Relaxed point defects in NbMg2Na3O6 (C2/m)

Each is one defect in a periodic cell, named by the atoms that it adds and removes. Nearby atoms may have rearranged, and its site needn't be the most stable one. Unless it was free, the lattice is the bulk crystal's, which may come from another functional.

One Nb vacancy (Mg16Na24Nb7O48, net moment 1 μB), relaxed in PBEsol:
95
Lattice="-10.6262 0 0.0014 1.7713 9.2002 -5.3762 0 -18.4004 0" pbc="T T T"
Mg -3.547 -6.114 -5.359
Nb -0.89 -4.565 -5.373
Mg -3.568 -3.071 -5.359
Mg 1.756 -3.066 -5.362
Mg -6.202 -1.538 -5.367
Mg -6.202 1.553 -5.367
Mg -3.568 3.086 -5.359
Mg 1.756 3.082 -5.362
Nb -0.89 4.579 -5.373
Mg -3.548 6.129 -5.358
Nb -3.506 -9.193 -5.346
Nb -6.233 -4.633 -5.342
Mg -0.887 -1.521 -5.348
Nb -8.855 0.008 -5.345
Nb -3.533 0.007 -5.319
Mg -0.888 1.536 -5.348
Nb -6.233 4.648 -5.341
O -8.768 -9.19 -4.42
O -2.603 -10.645 -4.264
O -2.602 -7.74 -4.265
O -5.39 -6.101 -4.259
O -0.065 -6.067 -4.284
O -7.914 -4.657 -4.263
O -2.586 -4.595 -4.277
O -5.389 -3.159 -4.257
O -0.052 -3.128 -4.28
O -8.018 -1.461 -4.293
O -2.712 -1.452 -4.266
O -5.23 0.008 -4.266
O 0.089 0.008 -4.295
O -8.018 1.476 -4.293
O -2.712 1.467 -4.265
O -0.053 3.143 -4.28
O -5.389 3.174 -4.257
O -2.586 4.61 -4.277
O -7.915 4.672 -4.263
O -5.39 6.117 -4.259
O -0.064 6.083 -4.284
O -7.983 -10.411 -4.195
O -5.139 -9.192 -4.24
O -7.982 -7.97 -4.194
Na -4.452 -13.772 -2.679
Na -1.772 -12.207 -2.692
Na -4.428 -10.783 -2.667
Na -4.428 -7.602 -2.667
Na -1.772 -6.178 -2.692
Na -4.453 -4.613 -2.678
Na 0.864 -4.556 -2.68
Na -1.8 -3.061 -2.729
Na -7.116 -2.988 -2.668
Na -4.412 -1.585 -2.684
Na -6.992 0.008 -2.736
Na -4.412 1.6 -2.684
Na -7.116 3.004 -2.668
Na -1.8 3.075 -2.729
Na 0.865 4.572 -2.68
Na -7.071 -12.243 -2.617
Na -9.704 -10.826 -2.623
Na -6.986 -9.192 -2.569
Na -1.918 -9.193 -2.57
Na -9.704 -7.559 -2.623
Na -7.072 -6.142 -2.618
Na -1.682 0.007 -2.557
Na 0.837 -1.455 -2.543
Na 0.837 1.471 -2.543
O -8.599 0.008 -1.252
O -1.003 -1.662 -1.197
O -1.003 1.677 -1.196
O -8.831 -15.284 -1.061
O -3.556 -15.176 -1.123
O -6.324 -13.81 -1.061
O -1.002 -13.756 -1.088
O -8.83 -12.364 -1.073
O -3.517 -12.312 -1.077
O -6.163 -10.666 -1.061
O -0.843 -10.641 -1.111
O -8.943 -9.192 -1.093
O -3.648 -9.193 -1.068
O -6.162 -7.719 -1.061
O -0.843 -7.743 -1.111
O -3.517 -6.073 -1.077
O -8.83 -6.021 -1.074
O -6.324 -4.575 -1.061
O -1.002 -4.629 -1.088
O -3.556 -3.21 -1.123
O -8.832 -3.101 -1.06
O -6.068 -1.454 -1.068
O -3.565 0.008 -1.051
O -6.068 1.47 -1.068
Mg -2.689 -16.737 -0.191
Mg -2.688 -1.648 -0.191
Mg -7.964 -16.944 -0.069
Mg -0.066 -15.399 -0.081
Mg -0.067 -2.986 -0.081
Mg -7.966 -1.44 -0.068
